Relaxed structures from a DFT study of an O vacancy near the interface of Hf0.5Zr0.5O2/SiO2 on Si(001)

They can include metastable forms and reference structures, such as a clean host or a free molecule. Learned potentials proposed many of the starting structures, and made any amorphous part.

A periodic cell (H4Hf17O129Si122Zr16, charge +2), relaxed in r2SCAN:
288
Lattice="10.8885 0 0 0 10.8885 0 1.0861 -0.355 38.0228" pbc="T T T"
O 2.86 2.778 0.111
O 8.325 8.143 0.158
Si 4.036 3.904 0.306
Si 9.46 9.305 0.294
Si 1.599 1.791 0.442
Si 2 7.09 0.434
Si 4.094 9.424 0.422
Si 7.199 7.016 0.497
Si 7.506 1.83 0.567
Si 9.178 3.61 0.602
Si 2.824 0.093 1.618
Si 0.234 8.187 1.576
Si 8.475 0.057 1.724
Si 5.673 2.814 1.656
Si 5.631 8.237 1.744
Si 8.305 5.422 1.789
Si 3.032 5.498 1.752
Si 0.099 2.812 1.866
Si 4.267 1.416 2.983
Si 9.773 6.825 3.011
Si 1.53 9.576 3.014
Si 1.556 4.197 3.093
Si 4.351 6.846 3.143
Si 7.028 9.609 3.057
Si 9.782 1.333 3.2
Si 6.928 4.14 3.159
Si 5.623 0.064 4.392
Si 8.346 2.743 4.445
Si 2.924 2.772 4.388
Si 2.912 8.228 4.395
Si 8.396 8.201 4.38
Si 0.252 -0.012 4.505
Si 0.207 5.528 4.457
Si 5.648 5.5 4.542
Si 1.603 1.407 5.801
Si 6.977 1.4 5.788
Si 4.249 4.116 5.809
Si 9.728 4.125 5.787
Si 1.565 6.884 5.791
Si 7.055 6.869 5.817
Si 9.73 9.533 5.803
Si 4.281 9.578 5.775
Si 8.356 0.032 7.119
Si 0.209 2.761 7.142
Si 5.631 2.763 7.146
Si 2.906 5.506 7.14
Si 5.656 8.223 7.147
Si 2.946 0.049 7.171
Si 8.388 5.482 7.175
Si 11.089 8.195 7.172
Si 4.31 1.41 8.533
Si 9.711 1.392 8.486
Si 1.558 4.149 8.498
Si 6.993 4.114 8.507
Si 4.288 6.84 8.502
Si 9.741 6.841 8.546
Si 1.564 9.56 8.512
Si 7.023 9.58 8.509
Si 11.048 0.009 9.841
Si 2.947 2.814 9.843
Si 5.689 0.052 9.877
Si 8.34 2.737 9.861
Si 5.641 5.476 9.872
Si 11.095 5.474 9.892
Si 2.943 8.207 9.868
Si 8.362 8.212 9.884
Si 1.554 1.411 11.082
Si 9.679 4.116 11.201
Si 1.577 6.848 11.232
Si 6.985 6.85 11.227
Si 4.349 9.56 11.206
Si 7.022 1.384 11.297
Si 4.309 4.13 11.28
Si 9.696 9.567 11.282
Si 2.963 0.114 12.403
Si 11.047 2.683 12.442
Si 2.954 5.533 12.613
Si 8.34 5.501 12.578
Si 5.675 8.205 12.644
Si 11.098 8.202 12.592
Si 8.319 -0.01 12.716
Si 5.669 2.751 12.664
Si 1.515 4.061 13.722
Si 1.664 9.636 13.748
Si 4.275 1.329 13.94
Si 9.776 1.356 13.949
Si 7.014 4.153 14.017
Si 9.725 6.847 13.958
Si 4.249 6.927 14.054
Si 6.987 9.509 14.176
Si 2.615 2.529 15.061
Si 10.931 5.208 15.088
Si 0.556 0.211 15.168
Si 8.72 3.017 15.192
Si 3.267 8.773 15.211
Si 5.854 5.778 15.312
Si 5.072 10.414 15.261
Si 8.218 7.873 15.48
O 1.565 1.411 15.655
O 9.841 4.114 15.732
O 7.044 6.786 15.805
H 0.836 5.832 16.174
O 3.072 3.362 16.396
O 8.114 2.273 16.529
O 11.177 10.247 16.562
H 5.334 -0.043 16.667
O 5.142 5.375 16.735
O 2.451 8.601 16.671
O 8.866 8.121 16.999
Si 1.259 9.336 17.499
Si 2.59 3.401 17.926
Si 7.855 2.737 18.04
O 10.003 5.924 18.002
O 6.468 3.568 18.097
O 1.062 3.981 18.068
Si 5.289 4.672 18.156
Si 9.762 7.516 18.202
O 11.195 8.26 18.258
O 2.676 1.911 18.537
O 9.227 3.47 18.562
Si 10.5 4.504 18.605
O 3.799 4.227 18.664
O 1.975 10.235 18.652
O 7.523 1.467 18.969
O 5.854 5.653 19.345
Si 2.076 0.742 19.438
O 9.006 7.706 19.682
O 0.586 1.245 19.881
O 6.685 10.051 19.978
Si 7.576 0.509 20.238
O 10.745 4.76 20.198
O 9.158 0.16 20.464
O 2.974 0.543 20.78
Si 6.334 5.189 20.812
Si 10.42 0.963 21.035
O 7.787 4.544 21.073
Si 9.187 7.933 21.27
Hf 6.01 8.778 21.278
O 5.288 4.101 21.462
O 7.12 1.177 21.64
O 6.308 6.61 21.627
Zr 9.693 4.391 21.733
O 3.252 5.712 21.687
O 10.328 8.909 21.701
O 10.024 2.332 21.891
O 4.209 8.187 22.019
O 2.812 3.092 22.118
O 9.334 6.529 22.146
O 1.604 7.707 22.117
O 7.821 8.503 22.08
Si 3.865 4.295 22.151
O 11.116 0.242 22.329
Si 3.039 7.139 22.398
O 5.425 10.232 22.581
Hf 3.179 0.986 22.653
O 11.286 4.679 23.103
Zr 0.748 9.207 23.133
O 2.671 9.981 23.335
Zr 7.557 6.566 23.396
Hf 6.608 0.828 23.508
O 4.871 1.878 23.556
O 1.666 1.699 23.763
O 3.846 4.464 23.841
Hf 10.458 1.481 23.931
O 8.853 4.784 23.964
O 6.451 4.978 24.033
O 8.442 1.907 24.056
Hf 1.831 3.711 24.141
O 3.318 7.088 24.065
Zr 4.485 9.156 24.192
O 5.86 7.491 24.351
Zr 10.487 5.94 24.621
O 11.479 7.778 24.642
O 8.78 7.338 24.815
O 6.474 10.109 24.83
O 10.604 10.589 24.823
Hf 4.837 5.832 24.988
Zr 7.564 3.559 25.099
O 4.001 0.2 25.248
O 11.028 2.958 25.272
O 1.449 5.398 25.353
O 6.558 1.701 25.559
Zr 4.523 2.205 25.718
O 2.694 2.984 25.936
O 3.424 8.738 25.979
Hf 2.009 7.24 26.093
O 5.591 4.117 26.163
O 10.093 6.019 26.649
O 3.75 6.135 26.633
Zr 6.817 -0.194 26.746
Hf 8.711 7.523 26.834
O 8.614 9.637 26.847
Hf 10.575 10.45 26.869
O 1.585 0.616 27.013
O 8.034 3.822 26.979
O 0.976 8.866 27.046
Zr 3.301 10.413 27.09
O 9.977 1.444 27.162
Hf 0.988 2.593 27.208
O 7.112 6.55 27.233
O 4.664 1.122 27.466
O 5.58 9.401 27.578
Zr 6.441 4.81 28.071
O 1.603 6.546 28.086
O 7.249 1.207 28.243
O 10.469 3.831 28.182
O 2.231 3.675 28.411
Hf 8.892 2.535 28.473
Zr 3.397 5.367 28.615
O 9.806 7.543 28.563
O 4.845 3.732 28.727
Hf 10.678 5.756 28.857
O 5.167 6.408 29.005
O 2.851 9.49 28.955
O 10.554 10.241 29.002
Zr 0.851 8.548 29.157
Zr 5.544 1.727 29.393
Hf 5.564 8.412 29.404
O 0.878 1.831 29.493
O 7.434 3.687 29.48
O 5.325 10.602 29.938
O 3.61 1.455 29.958
O 7.294 8.299 30.221
O 9.227 1.906 30.352
Hf 2.312 2.953 30.357
O 2.724 5.129 30.428
O 11.453 6.958 30.35
Zr 10.864 0.491 30.731
O 9.805 4.752 30.715
Hf 3.441 10.353 30.697
O 4.392 8.516 31.011
O 1.092 9.47 31.019
O 5.894 2.545 31.323
Zr 7.998 3.293 31.535
O 1.964 0.932 31.764
Si 7.766 8.487 31.78
O 1.11 3.691 31.887
O 9.277 8.001 31.958
O 3.603 3.471 32.067
Si 10.655 4.577 32.079
O 7.152 5.018 32.1
O 7.531 10.028 32.21
Hf 11.249 7.923 32.3
O 9.903 0.194 32.447
O 2.462 7.279 32.444
Si 4.886 2.671 32.616
Zr 2.594 5.236 32.624
O 7.805 1.753 32.722
O 6.648 7.659 32.697
O 11.261 5.886 32.787
O 3.246 9.915 32.837
Si 8.383 0.276 33.014
O 4.28 1.211 33.006
O 4.819 6.055 33.019
O 9.722 3.686 33.108
Si 6.474 6.045 33.124
Hf 4.121 8.025 33.132
Si 2.782 0.559 33.155
O 5.461 3.411 33.94
O 11.169 8.824 34.033
O 1.94 0.822 34.458
O 7.231 5.932 34.547
O 8.136 0.06 34.607
O 2.516 5.271 34.551
Si 9.969 3.475 34.806
O 3.485 7.671 34.958
O 11.508 2.95 35.1
O 8.792 2.495 35.256
O 9.291 7.511 35.292
O 3.477 2.637 35.382
O 9.618 4.942 35.356
Si 5.108 2.885 35.481
Si 10.764 8.214 35.478
Si 7.777 1.269 35.641
O 6.176 1.64 35.594
Si 1.954 2.038 35.555
Si 8.5 6.122 35.565
Si 2.481 6.527 35.593
O 11.855 7.055 35.762
O 5.442 3.887 36.711
O 10.826 9.281 36.709
O 1.853 1.366 37.01
O 2.849 5.936 37.042
O 7.858 6.062 37.042
O 8.159 0.83 37.126
H 5.817 9.628 37.218
H 10.738 3.655 37.28
O 4.094 7.93 37.971

A periodic cell (H4Hf17O129Si122Zr16, charge +2), relaxed in r2SCAN:
288
Lattice="10.8885 0 0 0 10.8885 0 1.0861 -0.355 38.0228" pbc="T T T"
O 2.843 2.724 0.127
O 8.319 8.097 0.192
Si 9.457 9.258 0.249
Si 4.025 3.847 0.265
Si 1.583 1.723 0.396
Si 2.009 7.043 0.366
Si 4.109 9.38 0.396
Si 7.512 1.786 0.529
Si 7.207 6.951 0.489
Si 9.186 3.572 0.573
Si 0.246 8.144 1.538
Si 2.831 0.046 1.6
Si 5.678 2.772 1.632
Si 8.482 0.017 1.701
Si 3.032 5.456 1.716
Si 5.637 8.188 1.73
Si 0.099 2.762 1.84
Si 8.322 5.37 1.792
Si 4.275 1.375 2.957
Si 9.792 6.789 2.986
Si 1.534 9.53 2.987
Si 7.037 9.568 3.031
Si 6.93 4.093 3.143
Si 1.562 4.152 3.056
Si 4.347 6.801 3.117
Si 9.783 1.292 3.179
Si 5.636 0.028 4.377
Si 2.936 2.737 4.371
Si 8.354 2.704 4.44
Si 0.222 5.487 4.439
Si 2.919 8.19 4.385
Si 8.411 8.165 4.365
Si 5.653 5.463 4.527
Si 0.261 10.838 4.488
Si 1.612 1.374 5.781
Si 6.987 1.361 5.778
Si 4.259 4.082 5.795
Si 9.74 4.092 5.771
Si 1.576 6.845 5.778
Si 7.064 6.836 5.796
Si 4.293 9.546 5.756
Si 9.742 9.499 5.789
Si 8.371 -0.002 7.12
Si 0.224 2.733 7.138
Si 5.646 2.734 7.143
Si 2.921 5.474 7.141
Si 5.672 8.195 7.141
Si 2.961 0.023 7.163
Si 8.402 5.454 7.168
Si 0.214 8.163 7.167
Si 4.322 1.387 8.527
Si 9.726 1.367 8.477
Si 1.571 4.12 8.498
Si 7.009 4.089 8.5
Si 4.306 6.815 8.492
Si 9.752 6.815 8.54
Si 1.58 9.535 8.499
Si 7.036 9.55 8.509
Si 11.069 -0.012 9.841
Si 5.705 0.036 9.883
Si 8.361 2.716 9.866
Si 2.966 2.792 9.855
Si 5.661 5.456 9.874
Si 11.11 5.454 9.9
Si 2.963 8.19 9.867
Si 8.38 8.185 9.896
Si 1.573 1.386 11.088
Si 9.697 4.095 11.209
Si 1.599 6.835 11.228
Si 7 6.824 11.237
Si 4.364 9.545 11.207
Si 7.041 1.371 11.3
Si 4.332 4.117 11.287
Si 9.72 9.549 11.279
Si 2.977 0.094 12.432
Si 11.079 2.668 12.462
Si 2.982 5.534 12.625
Si 8.351 5.468 12.604
Si 11.127 8.189 12.601
Si 8.348 -0.022 12.718
Si 5.696 2.746 12.682
Si 5.694 8.199 12.652
Si 1.549 4.061 13.729
Si 1.68 9.619 13.781
Si 4.298 1.325 13.947
Si 9.749 6.829 13.945
Si 9.802 1.339 13.954
Si 7.026 4.134 14.065
Si 4.263 6.946 14.066
Si 7.018 9.501 14.17
Si 2.65 2.542 15.093
Si 10.961 5.204 15.098
Si 0.579 0.208 15.21
Si 8.752 2.983 15.233
Si 5.863 5.8 15.342
Si 3.297 8.8 15.266
Si 5.119 10.426 15.269
Si 8.265 7.869 15.48
O 1.588 1.421 15.63
O 9.87 4.104 15.705
O 7.086 6.787 15.786
H 0.869 5.839 16.17
O 3.097 3.349 16.429
O 8.221 2.211 16.571
O 11.237 10.29 16.619
H 5.402 -0.026 16.666
O 5.1 5.484 16.747
O 2.525 8.696 16.738
O 8.946 8.142 16.955
Si 1.32 9.405 17.595
O 6.526 3.659 17.859
Si 7.883 2.795 18.046
Si 2.625 3.413 17.978
O 10.059 5.962 17.99
O 1.1 4.016 18.079
Si 5.332 4.713 18.141
Si 9.814 7.552 18.205
O 11.253 8.286 18.266
O 9.256 3.533 18.545
O 2.705 1.935 18.604
Si 10.542 4.55 18.645
O 3.859 4.243 18.661
O 1.999 10.298 18.763
O 7.418 1.639 19.048
O 5.957 5.633 19.32
Si 2.097 0.812 19.578
O 9.015 7.792 19.629
O 0.591 1.332 19.926
O 6.652 10.186 20.013
O 10.79 4.823 20.216
Si 7.527 0.652 20.307
O 9.125 0.347 20.45
Si 6.391 5.285 20.838
O 2.953 0.664 20.941
Si 10.396 1.1 21.074
O 7.853 4.676 21.144
Si 9.228 8.08 21.214
Hf 6.011 8.907 21.337
O 5.318 4.234 21.492
O 6.352 6.766 21.53
O 10.413 9.043 21.541
O 7.092 1.286 21.719
O 3.291 5.835 21.699
Zr 9.783 4.562 21.827
O 10.046 2.488 21.922
O 4.175 8.319 21.998
O 7.882 8.663 22.039
O 9.38 6.69 22.096
O 2.885 3.224 22.243
Si 3.925 4.448 22.248
O 1.58 7.764 22.181
O 11.028 0.35 22.371
Si 3.039 7.247 22.426
O 5.395 10.368 22.624
Hf 3.195 1.124 22.852
Zr 0.695 9.29 23.137
O 11.342 4.879 23.204
Zr 7.614 6.7 23.326
O 2.586 10.05 23.369
Hf 6.567 0.933 23.603
O 4.919 2.034 23.674
O 1.607 1.878 23.784
O 3.865 4.706 23.902
O 6.495 5.104 23.875
Hf 10.446 1.62 23.96
O 8.889 4.916 23.966
O 8.412 2.033 24.058
O 3.343 7.253 24.108
O 5.911 7.669 24.148
Hf 1.897 3.873 24.223
Zr 4.448 9.26 24.172
O 11.476 7.839 24.702
O 10.63 -0.191 24.776
Zr 10.437 6.026 24.83
O 8.756 7.487 24.824
O 6.274 10.19 24.925
Zr 7.543 3.669 25.042
Hf 5.056 6.001 25.044
O 3.748 0.406 25.192
O 11.004 3.151 25.298
O 1.394 5.501 25.576
O 6.591 1.717 25.654
O 5.627 4.109 25.933
Zr 4.589 2.249 26.019
O 2.732 3.062 25.958
Hf 2.139 7.361 26.034
O 3.692 8.786 26.093
O 6.757 6.29 26.508
O 3.783 6.082 26.598
O 8.662 9.759 26.582
O 9.712 6.029 26.742
Zr 6.823 -0.246 26.813
Hf 8.299 7.648 26.788
Hf 10.534 10.536 26.807
O 1.478 0.824 26.926
O 1.181 9.12 26.939
O 8.012 3.771 26.976
Zr 3.02 10.466 26.987
O 9.949 1.55 27.092
Hf 0.943 2.766 27.181
O 4.808 0.664 27.468
O 6.529 8.786 27.647
Zr 6.394 4.765 27.888
O 4.97 3.238 28.148
O 1.833 6.915 28.095
O 7.37 1.077 28.284
O 10.427 3.944 28.273
O 9.726 7.835 28.324
O 2.283 3.781 28.396
Hf 8.884 2.533 28.465
Zr 3.241 5.554 28.567
Hf 9.972 5.827 28.892
O 5.237 6.261 28.931
O 10.551 10.346 28.913
O 2.727 9.666 28.962
Zr 11.614 8.529 29.059
Zr 5.654 1.687 29.322
O 0.904 1.868 29.418
Hf 5.746 8.243 29.45
O 7.248 3.47 29.466
O 5.432 10.404 29.805
O 3.714 1.43 29.938
O 11.14 6.861 30.201
Hf 2.361 2.918 30.278
O 9.253 1.923 30.361
O 7.347 8.007 30.435
O 2.997 5.035 30.466
Hf 3.58 10.301 30.602
Zr 10.859 0.495 30.662
O 9.495 4.718 30.783
O 4.372 8.386 30.937
O 11.724 9.341 30.965
O 5.778 2.526 31.311
Zr 7.869 3.234 31.497
O 1.951 0.826 31.674
O 1.005 3.697 31.65
Si 10.536 4.503 32.003
Si 7.698 8.332 31.99
O 3.417 3.286 32.199
O 7.062 4.947 32.163
Hf 11.159 7.835 32.244
O 2.371 7.177 32.341
O 9.167 7.793 32.252
O 7.474 9.902 32.282
O 9.852 0.118 32.372
Si 4.79 2.56 32.611
Zr 2.48 5.139 32.56
O 7.72 1.652 32.669
O 11.188 5.785 32.724
O 3.188 9.794 32.748
O 6.487 7.582 32.863
Si 8.356 0.204 32.974
O 4.27 1.056 32.974
O 4.713 5.92 33.05
Hf 4.044 7.914 33.035
Si 2.743 0.438 33.068
O 9.723 3.566 33.092
Si 6.357 5.928 33.202
O 5.418 3.295 33.922
O 11.171 8.706 34.011
O 1.922 0.737 34.389
O 2.417 5.188 34.516
O 8.166 0.012 34.59
O 7.163 5.811 34.61
Si 9.957 3.399 34.761
O 3.393 7.609 34.889
O 11.485 2.848 35.099
O 8.765 2.454 35.264
O 9.612 4.868 35.33
O 9.246 7.435 35.319
O 3.462 2.527 35.394
Si 10.733 8.123 35.446
Si 1.935 1.931 35.502
Si 5.088 2.785 35.454
Si 2.426 6.451 35.531
Si 7.775 1.206 35.613
O 6.168 1.556 35.608
Si 8.477 6.026 35.554
O 11.806 6.971 35.815
O 5.42 3.806 36.683
O 10.789 9.218 36.673
O 1.844 1.264 36.977
O 2.865 5.888 36.99
O 8.16 0.768 37.111
O 7.88 5.959 37.063
H 5.842 9.595 37.207
H 10.762 3.648 37.269
O 4.112 7.888 37.949

A periodic cell (H4Hf17O129Si122Zr16, charge +1, net moment 1 μB), relaxed in r2SCAN:
288
Lattice="10.8885 0 0 0 10.8885 0 1.0861 -0.355 38.0228" pbc="T T T"
O 2.862 2.776 0.127
O 8.327 8.146 0.176
Si 4.038 3.902 0.3
Si 9.466 9.304 0.286
Si 1.598 1.788 0.429
Si 2.009 7.092 0.414
Si 4.105 9.431 0.429
Si 7.201 7.013 0.488
Si 7.508 1.828 0.56
Si 9.182 3.607 0.6
Si 2.825 0.094 1.619
Si 0.241 8.183 1.566
Si 8.479 0.055 1.72
Si 5.676 2.812 1.654
Si 3.033 5.498 1.743
Si 5.636 8.232 1.746
Si 8.306 5.419 1.786
Si 0.1 2.805 1.863
Si 4.272 1.414 2.983
Si 9.778 6.821 3.006
Si 1.534 9.57 3.01
Si 1.56 4.192 3.087
Si 4.351 6.84 3.141
Si 7.035 9.605 3.056
Si 9.784 1.328 3.199
Si 6.931 4.135 3.158
Si 5.627 0.058 4.392
Si 8.349 2.738 4.446
Si 2.928 2.769 4.388
Si 2.915 8.222 4.396
Si 8.402 8.195 4.379
Si 0.255 -0.019 4.503
Si 0.21 5.521 4.453
Si 5.65 5.495 4.542
Si 1.606 1.4 5.801
Si 6.981 1.393 5.79
Si 4.253 4.11 5.811
Si 9.732 4.118 5.787
Si 1.568 6.876 5.792
Si 7.059 6.863 5.817
Si 9.735 9.525 5.805
Si 4.285 9.572 5.776
Si 8.359 0.023 7.123
Si 0.212 2.753 7.145
Si 2.908 5.498 7.144
Si 5.66 8.215 7.149
Si 2.949 0.042 7.173
Si 5.635 2.755 7.15
Si 8.391 5.475 7.177
Si 0.204 8.185 7.175
Si 4.314 1.401 8.538
Si 9.715 1.383 8.489
Si 1.561 4.139 8.504
Si 6.997 4.105 8.512
Si 4.292 6.831 8.505
Si 1.568 9.551 8.515
Si 7.026 9.571 8.515
Si 9.744 6.831 8.551
Si 11.052 -0.002 9.846
Si 5.691 0.043 9.885
Si 8.344 2.726 9.867
Si 2.95 2.804 9.85
Si 5.645 5.466 9.877
Si 11.096 5.463 9.9
Si 2.947 8.198 9.873
Si 8.365 8.2 9.891
Si 1.558 1.398 11.09
Si 9.682 4.101 11.212
Si 1.581 6.838 11.238
Si 6.987 6.838 11.236
Si 4.351 9.55 11.216
Si 7.026 1.374 11.304
Si 4.313 4.12 11.287
Si 9.701 9.556 11.287
Si 2.962 0.099 12.417
Si 11.054 2.668 12.454
Si 2.959 5.524 12.623
Si 8.339 5.484 12.588
Si 11.103 8.19 12.6
Si 8.324 -0.024 12.723
Si 5.672 2.74 12.673
Si 5.677 8.194 12.654
Si 1.525 4.048 13.732
Si 1.665 9.621 13.767
Si 4.278 1.316 13.948
Si 9.781 1.338 13.959
Si 7.012 4.139 14.034
Si 9.73 6.829 13.959
Si 4.25 6.921 14.067
Si 6.995 9.494 14.185
Si 2.623 2.518 15.078
Si 10.937 5.192 15.094
Si 0.558 0.194 15.193
Si 8.721 2.995 15.201
Si 3.269 8.767 15.236
Si 5.848 5.768 15.331
Si 5.081 10.404 15.269
Si 8.23 7.853 15.488
O 1.567 1.4 15.652
O 9.843 4.097 15.719
O 7.049 6.772 15.802
H 0.845 5.817 16.176
O 3.076 3.336 16.416
O 8.126 2.242 16.53
O 11.196 10.246 16.594
H 5.348 -0.048 16.672
O 2.464 8.61 16.697
O 5.127 5.39 16.751
O 8.892 8.092 16.991
Si 1.273 9.336 17.546
Si 7.856 2.722 18.042
Si 2.601 3.366 17.956
O 6.485 3.581 18.043
O 10.031 5.896 17.994
O 1.071 3.947 18.086
Si 5.295 4.666 18.167
Si 9.775 7.485 18.212
O 11.203 8.243 18.268
O 9.237 3.445 18.547
O 2.708 1.877 18.56
Si 10.51 4.479 18.631
O 3.811 4.206 18.671
O 1.988 10.223 18.703
O 7.473 1.467 18.964
O 5.858 5.632 19.358
Si 2.116 0.73 19.507
O 8.989 7.661 19.665
O 0.629 1.252 19.92
O 6.706 10.012 19.938
Si 7.597 0.47 20.207
O 10.739 4.745 20.213
O 9.195 0.16 20.348
O 3.004 0.541 20.847
Si 6.346 5.178 20.832
Si 10.412 0.956 21.026
O 7.798 4.521 21.052
Si 9.19 7.913 21.254
Hf 6.02 8.77 21.277
O 5.305 4.093 21.486
O 7.194 1.1 21.633
O 6.337 6.606 21.627
O 10.367 8.878 21.6
O 3.271 5.668 21.748
Zr 9.688 4.381 21.768
O 10.007 2.326 21.868
O 4.216 8.154 21.99
O 9.327 6.524 22.146
O 1.61 7.667 22.09
O 7.844 8.514 22.071
O 2.827 3.069 22.165
Si 3.896 4.255 22.214
O 11.031 0.211 22.338
Si 3.046 7.119 22.401
O 5.442 10.204 22.568
Hf 3.217 0.981 22.75
O 11.278 4.67 23.119
Zr 0.742 9.177 23.091
O 2.642 9.938 23.291
O 4.979 1.902 23.443
Zr 7.559 6.581 23.421
Hf 6.641 0.81 23.504
O 1.621 1.684 23.765
Hf 10.434 1.476 23.932
O 3.873 4.408 23.912
O 8.432 1.932 24.036
O 8.834 4.791 23.963
O 6.436 5.005 24.033
O 3.316 7.089 24.067
Hf 1.822 3.693 24.178
Zr 4.472 9.162 24.18
O 5.858 7.507 24.359
Zr 10.478 5.924 24.646
O 11.462 7.765 24.601
O 8.779 7.335 24.84
O 6.422 10.115 24.849
O 10.557 10.588 24.823
Hf 4.831 5.857 25.009
O 3.931 0.28 25.085
Zr 7.511 3.558 25.104
O 10.998 2.974 25.277
O 1.452 5.42 25.361
O 6.558 1.708 25.557
Zr 4.49 2.27 25.605
O 3.351 8.817 25.941
O 2.636 3.019 25.994
Hf 1.982 7.28 26.086
O 5.591 4.221 26.221
O 3.74 6.216 26.646
O 10.11 6.043 26.677
Zr 6.739 -0.151 26.763
Hf 8.724 7.565 26.864
O 8.574 9.659 26.865
Hf 10.521 10.467 26.857
O 1.535 0.626 26.999
O 8.02 3.839 26.984
O 0.833 8.828 27.023
Zr 3.313 10.533 27.023
O 9.946 1.47 27.159
Hf 0.957 2.608 27.211
O 7.133 6.604 27.305
O 4.783 1.062 27.411
O 5.546 9.366 27.563
Zr 6.432 4.842 28.071
O 1.601 6.586 28.095
O 10.439 3.849 28.191
O 7.274 1.201 28.276
O 2.164 3.742 28.436
Hf 8.871 2.553 28.468
Zr 3.389 5.393 28.601
O 9.781 7.541 28.61
O 4.813 3.742 28.731
Hf 10.686 5.766 28.846
O 2.78 9.57 28.893
O 5.162 6.41 29.014
O 10.525 10.264 29.01
Zr 11.716 8.57 29.14
Zr 5.549 1.766 29.343
Hf 5.571 8.416 29.373
O 0.879 1.846 29.49
O 7.383 3.657 29.486
O 5.314 -0.276 29.922
O 3.603 1.475 29.899
O 7.295 8.323 30.22
Hf 2.321 2.971 30.34
O 9.228 1.933 30.364
O 2.764 5.158 30.44
O 11.458 6.975 30.356
Hf 3.428 10.372 30.631
Zr 10.854 0.51 30.714
O 9.778 4.766 30.721
O 4.349 8.512 30.955
O 1.069 9.486 31.017
O 5.888 2.546 31.326
Zr 7.98 3.293 31.52
O 1.983 0.951 31.744
Si 7.756 8.508 31.774
O 1.104 3.715 31.864
O 9.261 8.011 31.978
O 3.591 3.469 32.079
Si 10.643 4.59 32.07
O 7.158 5.033 32.102
O 7.525 10.046 32.216
Hf 11.24 7.935 32.275
O 2.449 7.289 32.441
O 9.904 0.21 32.45
Si 4.885 2.679 32.613
Zr 2.582 5.247 32.598
O 7.803 1.77 32.742
O 6.628 7.68 32.688
O 11.25 5.895 32.789
O 3.259 9.927 32.803
Si 8.386 0.291 33.009
O 4.291 1.226 33.035
O 4.818 6.062 33.005
Si 2.796 0.565 33.129
O 9.731 3.688 33.114
Si 6.47 6.062 33.111
Hf 4.12 8.039 33.079
O 5.462 3.425 33.94
O 11.179 8.829 34.03
O 1.953 0.829 34.439
O 2.525 5.28 34.54
O 7.234 5.957 34.54
O 8.145 0.066 34.609
Si 9.976 3.481 34.795
O 3.504 7.69 34.932
O 11.513 2.952 35.108
O 8.806 2.502 35.276
O 9.306 7.514 35.307
O 3.482 2.642 35.4
O 9.62 4.943 35.362
Si 1.961 2.036 35.539
Si 5.112 2.892 35.47
Si 10.782 8.218 35.466
Si 7.785 1.276 35.633
O 6.185 1.652 35.6
Si 8.505 6.128 35.552
Si 2.506 6.544 35.563
O 11.881 7.072 35.774
O 5.444 3.887 36.714
O 10.829 9.283 36.71
O 1.859 1.361 37.001
O 2.88 5.951 37.02
O 7.862 6.067 37.036
O 8.157 0.83 37.126
H 5.835 9.639 37.233
H 10.751 3.66 37.286
O 4.104 7.94 37.981
